Relaxed structures from a DFT study of a regular Hf-O bond near the interface of amorphous HfO2 on monolayer WS2

They can include metastable forms and reference structures, such as a clean host or a free molecule. Learned potentials proposed many of the starting structures, and made any amorphous part.

A reaction's end (H10Hf46O96S32W16), relaxed in r2SCAN+rVV10:
200
Lattice="12.6808 0 0 0 10.9819 0 0 0 19.6542" pbc="T T T"
S 1.174 6.963 1.434
S 10.675 6.957 1.437
S 2.77 9.732 1.449
S 12.278 9.733 1.438
S 1.168 1.478 1.478
S 4.344 1.486 1.47
S 7.516 1.481 1.476
S 10.694 1.484 1.512
S 2.75 4.21 1.484
S 5.929 4.213 1.47
S 9.108 4.202 1.492
S 12.268 4.195 1.467
S 4.333 6.977 1.472
S 7.512 6.967 1.456
S 5.926 9.733 1.49
S 9.099 9.748 1.476
W 2.757 0.575 3.031
W 5.926 0.571 3.046
W 12.28 0.551 3.049
W 4.345 3.308 3.042
W 7.511 3.309 3.042
W 2.755 6.05 3.021
W 12.265 6.044 2.998
W 5.927 6.054 3.022
W 9.094 6.053 3.021
W 1.178 8.796 2.997
W 4.342 8.806 3.031
W 7.507 8.795 3.022
W 10.702 8.792 2.994
W 9.094 0.572 3.052
W 1.171 3.301 3.053
W 10.692 3.312 3.068
S 1.153 6.955 4.548
S 1.173 1.467 4.612
S 4.339 1.482 4.609
S 7.504 1.483 4.618
S 10.681 1.464 4.627
S 2.766 4.231 4.607
S 5.927 4.237 4.599
S 9.091 4.238 4.612
S 12.278 4.248 4.608
S 4.345 6.968 4.586
S 7.511 6.972 4.584
S 10.684 6.967 4.561
S 2.752 9.729 4.571
S 5.931 9.711 4.606
S 9.109 9.681 4.552
S 12.284 9.678 4.565
H 2.567 7.63 6.582
H 2.31 8.341 6.575
H 9.004 10.091 6.71
H 11.311 7.45 6.969
H 9.026 3.399 7.186
O 2.516 2.067 7.27
O 12.067 2.565 7.331
O 11.913 10.654 7.275
H 6.325 5.425 7.441
O 12.182 7.523 7.378
O 9.168 10.763 7.38
Hf 10.731 1.183 7.569
O 6.795 6.268 7.561
O 1.641 4.771 7.659
O 5.377 3.83 7.824
O 3.81 6.53 7.805
O 8.964 2.791 7.943
O 4.323 9.789 7.854
O 1.917 9.858 8.067
O 5.216 1.073 8.297
Hf 3.138 0.559 8.386
Hf 1.031 2.854 8.364
Hf 3.639 4.639 8.353
O 11.048 4.981 8.37
Hf 12.674 9.301 8.442
O 7.599 8.943 8.507
Hf 0.14 5.824 8.601
Hf 6.649 2.566 8.696
Hf 3.29 8.207 8.651
Hf 6.007 10.175 8.882
O 1.329 7.526 9.075
O 7.536 0.64 9.289
Hf 7.241 7 9.289
O 1.033 1.138 9.353
O 10.74 8.825 9.444
Hf 9.127 10.029 9.439
O 10.492 0.7 9.468
O 9.155 6.415 9.461
O 7.518 4.391 9.597
Hf 9.651 4.384 9.646
O 5.343 8.077 9.605
O 3.008 3.121 9.658
O 0.603 4.251 9.914
O 3.767 5.459 10.256
O 3.19 0.193 10.385
O 0.45 9.706 10.401
O 12.246 6.536 10.491
O 5.993 2.516 10.559
O 11.157 3.165 10.615
O 3.093 8.274 10.768
O 5.809 10.552 10.814
O 8.476 8.508 10.885
O 8.593 2.626 11.041
Hf 10.255 7.33 10.979
O 6.526 6.194 11.132
Hf 1.196 0.515 11.23
Hf 0.917 7.951 11.208
Hf 4.651 6.959 11.315
Hf 10.346 1.543 11.357
O 10.303 5.319 11.41
O 8.916 10.897 11.354
Hf 7.142 1.034 11.463
Hf 3.026 3.931 11.524
Hf 6.895 4.132 11.599
Hf 12.248 4.645 11.675
Hf 4.066 10.174 11.907
O 1.566 5.34 12.02
O 12.074 0.737 12.248
O 1.829 2.264 12.159
O 11.677 8.249 12.174
O 4.957 4.167 12.369
O 5.258 8.577 12.527
O 2.092 10.19 12.517
Hf 8.302 9.261 12.799
O 9.325 7.36 13.025
O 4.564 0.613 13.104
O 6.918 2.392 13.083
O 8.252 4.646 13.073
O 1.564 7.836 13.059
O 3.808 6.502 13.151
O 7.161 10.831 13.21
O 9.845 1.665 13.339
O 12.339 3.544 13.412
O 9.991 9.799 13.571
O 2.85 3.976 13.75
O 12.237 6.117 13.673
Hf 1.851 6.031 14.019
Hf 11.106 7.904 14.102
Hf 11.219 0.328 14.18
Hf 1.372 2.561 14.19
O 6.077 5.92 14.232
Hf 8.585 2.987 14.328
Hf 8.105 6.256 14.429
Hf 5.064 7.701 14.365
O 7.232 8.284 14.425
Hf 1.653 9.411 14.417
Hf 5.95 0.862 14.489
Hf 4.709 4.423 14.499
O 12.296 9.551 14.599
O 1.761 0.505 14.708
O 3.61 9.072 14.869
O 4.848 2.466 15.197
Hf 11.617 4.747 15.198
O 10.044 6.133 15.168
O 12.489 1.726 15.394
O 0.996 4.533 15.36
O 1.428 7.497 15.408
O 10.235 3.24 15.507
O 3.51 5.819 15.5
O 7.575 1.758 15.585
O 7.855 4.499 15.552
O 5.762 10.278 15.713
O 10.227 0.509 15.857
O 9.963 8.68 15.919
O 2.316 2.558 16.157
O 12.039 6.535 16.419
O 5.3 7.771 16.39
O 7.904 6.902 16.511
Hf 7.138 8.864 16.61
O 5.34 4.477 16.651
O 1.694 9.638 16.679
Hf 1.327 0.686 16.757
Hf 3.953 9.48 16.878
Hf 11.268 2.067 17.079
Hf 10.223 7.077 17.14
Hf 4.282 2.42 17.153
O 11.878 4.07 17.196
O 8.127 10.493 17.217
O 3.389 0.496 17.348
Hf 1.278 3.957 17.33
Hf 0.881 7.701 17.275
Hf 7.246 5.048 17.367
Hf 10.305 10.15 17.397
O 12.116 0.095 17.458
Hf 3.859 5.964 17.479
Hf 7.791 1.527 17.553
O 3.123 7.887 17.836
O 1.681 5.897 17.881
O 5.847 1.532 17.978
O 11.66 8.426 17.969
O 0.591 2.19 18.052
O 3.303 3.972 18.09
O 9.789 1.256 18.236
O 7.862 3.413 18.189
O 5.715 9.382 18.174
O 9.224 5.624 18.258
O 9.015 8.469 18.296
O 5.721 6.102 18.546
H 9.601 4.828 18.648
H 5.914 10.245 18.568
H 5.882 6.948 18.983
H 8.887 8.275 19.229

A reaction's end (H10Hf46O96S32W16), relaxed in r2SCAN+rVV10:
200
Lattice="12.6808 0 0 0 10.9819 0 0 0 19.6542" pbc="T T T"
S 10.836 7.005 1.444
S 12.445 9.785 1.446
S 1.326 1.542 1.494
S 7.646 1.54 1.469
S 10.849 1.542 1.494
S 4.484 1.551 1.493
S 2.904 4.283 1.518
S 6.066 4.277 1.491
S 9.255 4.258 1.49
S 12.43 4.263 1.483
S 1.335 7.021 1.467
S 4.475 7.039 1.508
S 7.648 7.018 1.464
S 2.924 9.787 1.471
S 6.069 9.79 1.498
S 9.255 9.791 1.458
W 9.238 0.624 3.023
W 12.429 0.609 3.05
W 7.658 3.366 3.043
W 6.074 6.115 3.048
W 9.242 6.108 3.021
W 12.425 6.107 3.024
W 10.857 8.848 2.992
W 1.337 8.853 3.024
W 7.661 8.853 3.02
W 2.906 0.629 3.051
W 6.072 0.63 3.056
W 1.323 3.363 3.074
W 4.493 3.37 3.07
W 10.84 3.368 3.061
W 2.904 6.117 3.067
W 4.493 8.867 3.058
S 9.269 9.744 4.538
S 1.315 1.523 4.628
S 4.488 1.536 4.631
S 7.662 1.538 4.608
S 10.807 1.513 4.598
S 2.912 4.29 4.641
S 6.085 4.293 4.618
S 9.243 4.291 4.609
S 12.416 4.3 4.62
S 1.312 7.031 4.606
S 4.497 7.036 4.627
S 7.67 7.035 4.592
S 10.825 7.027 4.561
S 12.435 9.739 4.571
S 2.905 9.781 4.601
S 6.093 9.771 4.617
H 8.877 10.068 6.702
H 2.458 8.362 6.825
H 11.172 7.409 7.005
H 8.89 3.421 7.149
O 11.896 2.482 7.215
H 2.075 9.772 7.176
O 11.575 10.566 7.184
O 8.902 10.783 7.348
O 2.53 2.499 7.434
H 6.216 5.465 7.381
O 12.049 7.524 7.392
Hf 10.499 1.166 7.499
O 6.797 6.234 7.51
O 1.478 4.849 7.657
O 3.81 6.286 7.728
O 1.621 10.45 7.748
O 5.354 3.78 7.808
O 8.848 2.789 7.887
O 4.067 9.843 8.121
O 5.18 1.085 8.268
Hf 0.735 2.983 8.31
Hf 3.526 4.386 8.3
O 11.118 4.914 8.409
Hf 12.514 9.349 8.359
Hf 3.108 0.869 8.547
Hf 3.3 7.966 8.511
O 7.504 8.907 8.538
Hf 0.121 5.937 8.638
Hf 6.644 2.573 8.684
Hf 5.888 10.144 8.876
O 1.276 7.714 9.002
O 7.45 0.61 9.312
Hf 7.205 6.915 9.269
O 10.371 0.723 9.414
O 0.994 1.353 9.387
O 9.176 6.421 9.42
O 10.687 8.855 9.408
Hf 9.019 10.015 9.427
O 5.303 7.943 9.537
O 7.511 4.426 9.586
Hf 9.648 4.396 9.666
O 3.238 2.9 9.791
O 0.635 4.273 9.936
O 3.627 5.391 10.224
O 0.359 9.839 10.259
O 3.066 0.207 10.443
O 5.986 2.517 10.545
O 12.31 6.6 10.548
O 11.154 3.156 10.612
O 3.053 8.239 10.745
O 5.685 10.537 10.795
O 8.458 8.485 10.88
O 8.562 2.632 11.009
Hf 10.251 7.35 10.972
O 6.473 6.154 11.128
Hf 1.107 0.57 11.213
Hf 0.914 8.143 11.19
Hf 10.291 1.538 11.333
Hf 4.568 6.88 11.266
O 8.861 10.881 11.342
Hf 7.08 1.002 11.439
O 10.307 5.341 11.382
Hf 3.038 3.857 11.556
Hf 6.873 4.116 11.596
Hf 12.254 4.649 11.708
Hf 3.96 10.097 11.892
O 1.537 5.209 12.099
O 11.994 0.721 12.237
O 1.769 2.245 12.189
O 11.629 8.327 12.162
O 4.946 4.146 12.377
O 1.906 10.07 12.424
O 5.199 8.521 12.475
Hf 8.252 9.231 12.792
O 9.299 7.335 13.011
O 1.495 7.768 13.039
O 4.438 0.51 13.136
O 6.87 2.349 13.066
O 8.232 4.612 13.066
O 3.761 6.458 13.136
O 7.065 10.781 13.163
O 9.78 1.643 13.316
O 12.271 3.507 13.422
O 12.16 6.087 13.649
O 9.915 9.787 13.588
O 2.857 3.898 13.782
Hf 1.827 5.986 14.015
Hf 11.061 7.886 14.091
Hf 11.155 0.312 14.172
Hf 1.325 2.534 14.201
O 6.041 5.894 14.223
Hf 8.53 2.945 14.333
Hf 5.022 7.669 14.321
Hf 8.067 6.227 14.421
O 7.19 8.253 14.404
Hf 1.581 9.358 14.399
Hf 5.878 0.812 14.464
Hf 4.69 4.384 14.521
O 12.235 9.535 14.596
O 1.705 0.456 14.676
O 3.55 9.029 14.822
O 4.814 2.418 15.206
Hf 11.565 4.71 15.188
O 9.995 6.098 15.169
O 0.952 4.492 15.349
O 12.44 1.684 15.395
O 1.358 7.46 15.393
O 10.18 3.202 15.506
O 7.79 4.466 15.538
O 3.468 5.78 15.498
O 7.516 1.706 15.571
O 5.707 10.24 15.697
O 10.171 0.484 15.856
O 9.934 8.64 15.909
O 2.263 2.505 16.157
O 11.995 6.48 16.426
O 5.245 7.743 16.355
O 7.855 6.871 16.5
Hf 7.077 8.824 16.602
Hf 1.274 0.638 16.739
O 5.294 4.439 16.655
O 1.647 9.592 16.658
Hf 3.898 9.43 16.847
Hf 11.218 2.024 17.082
Hf 10.183 7.042 17.136
Hf 4.234 2.363 17.155
O 11.832 4.023 17.187
O 8.075 10.448 17.199
O 3.342 0.446 17.331
Hf 1.228 3.908 17.327
Hf 0.833 7.654 17.27
O 12.067 0.05 17.446
Hf 7.204 5.014 17.363
Hf 10.255 10.111 17.394
Hf 7.744 1.482 17.542
Hf 3.808 5.916 17.477
O 3.074 7.841 17.817
O 1.635 5.849 17.877
O 5.806 1.491 17.983
O 0.541 2.139 18.047
O 11.622 8.387 17.962
O 3.253 3.921 18.084
O 9.74 1.202 18.239
O 7.832 3.374 18.163
O 5.651 9.336 18.162
O 9.174 5.596 18.252
O 8.976 8.437 18.293
O 5.675 6.073 18.533
H 5.846 10.193 18.569
H 9.549 4.804 18.653
H 5.826 6.91 18.991
H 8.846 8.232 19.224

A reaction's end (H10Hf46O96S32W16), relaxed in HSE06+D3(BJ):
200
Lattice="12.6808 0 0 0 10.9819 0 0 0 19.6542" pbc="T T T"
S 1.148 1.469 1.486
S 4.329 1.477 1.48
S 7.5 1.471 1.496
S 10.672 1.476 1.526
S 2.733 4.202 1.492
S 5.914 4.205 1.487
S 9.09 4.198 1.509
S 12.247 4.189 1.482
S 10.657 6.95 1.462
S 1.155 6.954 1.451
S 4.318 6.968 1.486
S 7.496 6.96 1.478
S 2.751 9.721 1.461
S 5.91 9.721 1.501
S 9.078 9.735 1.502
S 12.256 9.723 1.456
W 12.263 0.544 3.048
W 2.739 0.567 3.025
W 5.907 0.56 3.045
W 1.153 3.293 3.047
W 4.326 3.3 3.038
W 7.493 3.3 3.046
W 2.737 6.041 3.019
W 5.91 6.044 3.026
W 9.076 6.045 3.03
W 12.249 6.037 3.003
W 1.159 8.789 2.998
W 4.323 8.798 3.03
W 7.486 8.786 3.031
W 10.683 8.784 3.005
W 9.076 0.563 3.058
W 10.674 3.305 3.068
S 1.14 6.949 4.538
S 1.159 1.46 4.593
S 4.318 1.473 4.59
S 7.483 1.474 4.606
S 10.668 1.458 4.612
S 2.746 4.221 4.587
S 5.905 4.226 4.586
S 9.074 4.227 4.602
S 12.264 4.238 4.593
S 4.324 6.959 4.571
S 7.49 6.961 4.579
S 10.669 6.958 4.557
S 2.733 9.723 4.554
S 5.907 9.703 4.594
S 9.089 9.674 4.55
S 12.27 9.674 4.555
H 2.322 8.345 6.543
H 2.584 7.637 6.556
H 9.022 10.106 6.702
H 11.323 7.447 6.949
H 9.021 3.4 7.173
O 2.511 2.06 7.271
O 12.067 2.566 7.342
O 11.906 10.656 7.274
O 12.183 7.527 7.37
O 9.169 10.769 7.38
H 6.334 5.434 7.465
Hf 10.733 1.188 7.569
O 6.807 6.272 7.575
O 1.642 4.774 7.668
O 5.375 3.847 7.843
O 3.789 6.542 7.815
O 8.965 2.799 7.928
O 4.318 9.8 7.863
O 1.912 9.856 8.053
O 5.211 1.081 8.299
Hf 3.126 0.557 8.383
Hf 1.038 2.862 8.363
Hf 3.638 4.654 8.37
O 11.039 5.008 8.367
Hf 12.669 9.304 8.437
O 7.592 8.964 8.518
Hf 0.136 5.832 8.602
Hf 3.278 8.221 8.647
Hf 6.642 2.576 8.703
Hf 6 10.194 8.886
O 1.315 7.542 9.074
O 7.53 0.648 9.294
Hf 7.239 7.028 9.292
O 1.054 1.146 9.355
O 10.737 8.829 9.44
Hf 9.128 10.039 9.438
O 10.486 0.708 9.466
O 9.141 6.419 9.475
O 7.534 4.366 9.608
Hf 9.657 4.398 9.643
O 5.339 8.086 9.605
O 2.99 3.148 9.663
O 0.573 4.256 9.902
O 3.774 5.456 10.273
O 3.191 0.188 10.383
O 0.449 9.718 10.393
O 12.258 6.544 10.496
O 5.998 2.52 10.568
O 11.14 3.176 10.626
O 3.09 8.271 10.756
O 5.81 10.555 10.817
O 8.488 8.517 10.889
Hf 10.261 7.337 10.974
O 8.589 2.618 11.068
O 6.517 6.191 11.113
Hf 1.204 0.52 11.23
Hf 0.916 7.97 11.207
Hf 4.649 6.969 11.309
Hf 10.343 1.547 11.361
O 10.312 5.332 11.404
O 8.917 10.901 11.353
Hf 7.144 1.038 11.468
Hf 3.041 3.93 11.542
Hf 6.902 4.131 11.606
Hf 12.251 4.651 11.674
Hf 4.073 10.186 11.909
O 1.57 5.319 12.025
O 12.078 0.749 12.241
O 1.845 2.262 12.167
O 11.68 8.251 12.167
O 4.971 4.161 12.383
O 5.239 8.576 12.529
O 2.097 10.189 12.51
Hf 8.316 9.27 12.802
O 9.33 7.373 13.028
O 4.583 0.621 13.098
O 6.928 2.392 13.093
O 8.252 4.654 13.083
O 3.82 6.492 13.149
O 1.576 7.833 13.051
O 7.166 10.833 13.208
O 9.857 1.671 13.342
O 12.353 3.555 13.411
O 10.001 9.805 13.571
O 12.246 6.126 13.685
O 2.86 3.979 13.754
Hf 1.853 6.032 14.015
Hf 11.11 7.918 14.094
Hf 11.232 0.336 14.173
Hf 1.378 2.567 14.19
O 6.088 5.928 14.239
Hf 8.599 2.996 14.33
Hf 8.117 6.267 14.441
Hf 5.063 7.698 14.361
O 7.234 8.289 14.422
Hf 1.659 9.41 14.413
Hf 5.963 0.876 14.484
Hf 4.716 4.435 14.502
O 12.308 9.561 14.572
O 1.76 0.503 14.706
O 3.615 9.07 14.867
O 4.86 2.473 15.202
Hf 11.63 4.757 15.205
O 10.063 6.157 15.173
O 12.499 1.728 15.388
O 1.006 4.529 15.359
O 1.412 7.502 15.399
O 10.249 3.252 15.498
O 3.517 5.83 15.498
O 7.587 1.766 15.584
O 7.876 4.516 15.558
O 5.765 10.287 15.706
O 10.246 0.512 15.852
O 10.02 8.681 15.92
O 2.322 2.553 16.152
O 5.297 7.785 16.388
O 12.055 6.497 16.466
O 7.91 6.926 16.522
O 5.349 4.492 16.646
Hf 7.117 8.882 16.603
O 1.707 9.636 16.672
Hf 1.34 0.686 16.751
Hf 3.949 9.476 16.875
Hf 11.284 2.06 17.072
Hf 4.291 2.412 17.152
O 11.895 4.048 17.192
Hf 10.251 7.088 17.152
O 8.139 10.485 17.212
O 3.395 0.497 17.347
Hf 1.288 3.949 17.328
Hf 0.899 7.689 17.276
Hf 7.261 5.055 17.37
Hf 10.325 10.154 17.389
O 12.129 0.101 17.455
Hf 3.865 5.957 17.479
Hf 7.804 1.526 17.55
O 3.123 7.882 17.833
O 1.706 5.884 17.883
O 5.861 1.533 17.973
O 0.61 2.182 18.047
O 11.702 8.425 17.967
O 3.314 3.963 18.081
O 9.799 1.254 18.225
O 7.867 3.413 18.177
O 5.707 9.411 18.169
O 9.233 5.63 18.256
O 9.087 8.49 18.319
H 5.892 10.283 18.537
H 9.605 4.836 18.645
O 5.723 6.085 18.553
H 5.888 6.894 19.042
H 8.994 8.34 19.259

A reaction's end (H10Hf46O96S32W16), relaxed in HSE06+D3(BJ):
200
Lattice="12.6808 0 0 0 10.9819 0 0 0 19.6542" pbc="T T T"
S 7.593 1.549 1.493
S 1.263 1.55 1.504
S 4.43 1.558 1.501
S 10.786 1.552 1.517
S 2.845 4.289 1.523
S 6.013 4.283 1.506
S 9.197 4.271 1.512
S 12.366 4.274 1.5
S 1.274 7.029 1.48
S 4.421 7.045 1.514
S 7.595 7.028 1.484
S 10.776 7.016 1.472
S 2.863 9.794 1.48
S 6.012 9.797 1.509
S 9.192 9.8 1.488
S 12.379 9.795 1.464
W 2.847 0.638 3.044
W 9.18 0.633 3.037
W 6.016 6.122 3.048
W 9.184 6.118 3.033
W 12.367 6.117 3.029
W 1.276 8.863 3.021
W 7.599 8.861 3.028
W 10.796 8.858 3.004
W 6.013 0.637 3.055
W 12.371 0.619 3.053
W 1.264 3.372 3.069
W 4.434 3.378 3.063
W 7.6 3.375 3.05
W 10.781 3.379 3.069
W 2.846 6.125 3.058
W 4.433 8.875 3.052
S 9.205 9.752 4.538
S 1.263 1.533 4.61
S 4.426 1.545 4.61
S 7.598 1.546 4.601
S 10.755 1.524 4.593
S 2.853 4.299 4.617
S 6.021 4.3 4.604
S 9.183 4.3 4.605
S 12.364 4.309 4.608
S 1.26 7.042 4.59
S 4.435 7.043 4.606
S 7.605 7.042 4.586
S 10.771 7.037 4.561
S 12.379 9.75 4.56
S 2.845 9.79 4.581
S 6.026 9.78 4.603
H 8.911 10.08 6.7
H 2.483 8.362 6.804
H 11.204 7.415 6.973
H 8.882 3.417 7.135
O 11.903 2.491 7.23
H 2.088 9.807 7.161
O 11.59 10.581 7.191
O 2.546 2.503 7.441
H 6.24 5.465 7.4
O 12.064 7.535 7.384
O 8.922 10.781 7.355
Hf 10.51 1.174 7.504
O 6.823 6.229 7.52
O 1.486 4.849 7.672
O 1.632 10.455 7.748
O 5.367 3.791 7.827
O 3.807 6.288 7.752
O 8.845 2.786 7.867
O 4.075 9.857 8.124
O 5.19 1.092 8.274
Hf 0.751 2.985 8.312
Hf 3.538 4.389 8.318
O 11.108 4.951 8.406
Hf 12.521 9.357 8.36
Hf 3.302 7.98 8.5
Hf 3.117 0.878 8.556
Hf 0.124 5.944 8.638
O 7.507 8.921 8.554
Hf 6.652 2.579 8.692
Hf 5.892 10.159 8.88
O 1.278 7.728 8.996
O 7.456 0.61 9.32
Hf 7.208 6.935 9.271
O 10.372 0.733 9.418
O 1.013 1.359 9.393
O 9.168 6.431 9.441
O 10.696 8.86 9.408
Hf 9.03 10.024 9.433
O 5.306 7.949 9.532
O 7.538 4.403 9.6
Hf 9.664 4.418 9.67
O 3.236 2.908 9.8
O 0.606 4.278 9.925
O 3.643 5.374 10.247
O 0.37 9.847 10.258
O 3.074 0.21 10.45
O 12.333 6.61 10.549
O 6.002 2.519 10.555
O 11.139 3.171 10.629
O 3.059 8.236 10.731
O 5.693 10.537 10.799
O 8.482 8.498 10.891
O 8.561 2.619 11.041
Hf 10.268 7.362 10.971
O 6.469 6.146 11.109
Hf 1.121 0.573 11.217
Hf 0.928 8.155 11.191
Hf 10.294 1.543 11.342
Hf 4.571 6.886 11.258
O 8.871 10.885 11.348
Hf 7.09 1.004 11.447
O 10.327 5.36 11.381
Hf 3.065 3.848 11.578
Hf 6.888 4.112 11.606
Hf 12.265 4.656 11.713
Hf 3.974 10.106 11.896
O 1.552 5.185 12.103
O 12.004 0.732 12.235
O 1.793 2.236 12.202
O 11.645 8.325 12.161
O 4.97 4.129 12.399
O 1.918 10.065 12.419
O 5.186 8.514 12.476
Hf 8.275 9.238 12.8
O 9.313 7.346 13.019
O 1.521 7.761 13.032
O 4.466 0.514 13.133
O 6.888 2.343 13.081
O 8.24 4.615 13.08
O 3.782 6.439 13.133
O 7.078 10.778 13.164
O 9.799 1.645 13.324
O 12.292 3.514 13.425
O 9.936 9.789 13.594
O 12.18 6.088 13.657
O 2.875 3.896 13.79
Hf 1.84 5.983 14.011
Hf 11.076 7.895 14.086
Hf 11.176 0.316 14.17
Hf 1.339 2.536 14.204
O 6.061 5.897 14.232
Hf 8.552 2.95 14.34
Hf 5.029 7.66 14.317
Hf 8.087 6.233 14.437
O 7.2 8.254 14.403
Hf 1.597 9.352 14.397
Hf 5.898 0.823 14.461
Hf 4.705 4.391 14.527
O 12.256 9.541 14.574
O 1.714 0.45 14.677
O 3.565 9.025 14.82
O 4.833 2.422 15.215
Hf 11.587 4.715 15.196
O 10.023 6.116 15.176
O 0.971 4.485 15.35
O 12.459 1.681 15.392
O 1.352 7.46 15.383
O 10.203 3.209 15.501
O 7.821 4.479 15.549
O 3.484 5.788 15.496
O 7.537 1.709 15.576
O 5.719 10.249 15.696
O 10.198 0.482 15.855
O 9.998 8.638 15.916
O 2.278 2.496 16.156
O 5.25 7.753 16.351
O 12.02 6.442 16.468
O 7.869 6.893 16.514
Hf 7.063 8.839 16.592
Hf 1.294 0.633 16.735
O 5.312 4.453 16.652
O 1.669 9.586 16.65
Hf 3.903 9.422 16.845
Hf 11.242 2.014 17.078
Hf 4.25 2.349 17.158
O 11.857 3.999 17.186
Hf 10.222 7.048 17.151
O 8.095 10.432 17.204
O 3.355 0.442 17.333
Hf 1.246 3.897 17.326
Hf 0.862 7.639 17.271
O 12.089 0.052 17.448
Hf 7.226 5.019 17.37
Hf 10.285 10.111 17.391
Hf 7.764 1.476 17.544
Hf 3.823 5.904 17.478
O 3.082 7.832 17.813
O 1.668 5.833 17.881
O 5.825 1.488 17.984
O 0.568 2.128 18.043
O 11.679 8.379 17.963
O 3.273 3.909 18.076
O 9.757 1.197 18.23
O 7.84 3.369 18.156
O 5.652 9.349 18.158
O 9.193 5.596 18.252
O 9.071 8.451 18.328
O 5.684 6.057 18.543
H 5.838 10.208 18.554
H 9.562 4.808 18.655
H 5.837 6.862 19.043
H 8.985 8.283 19.266
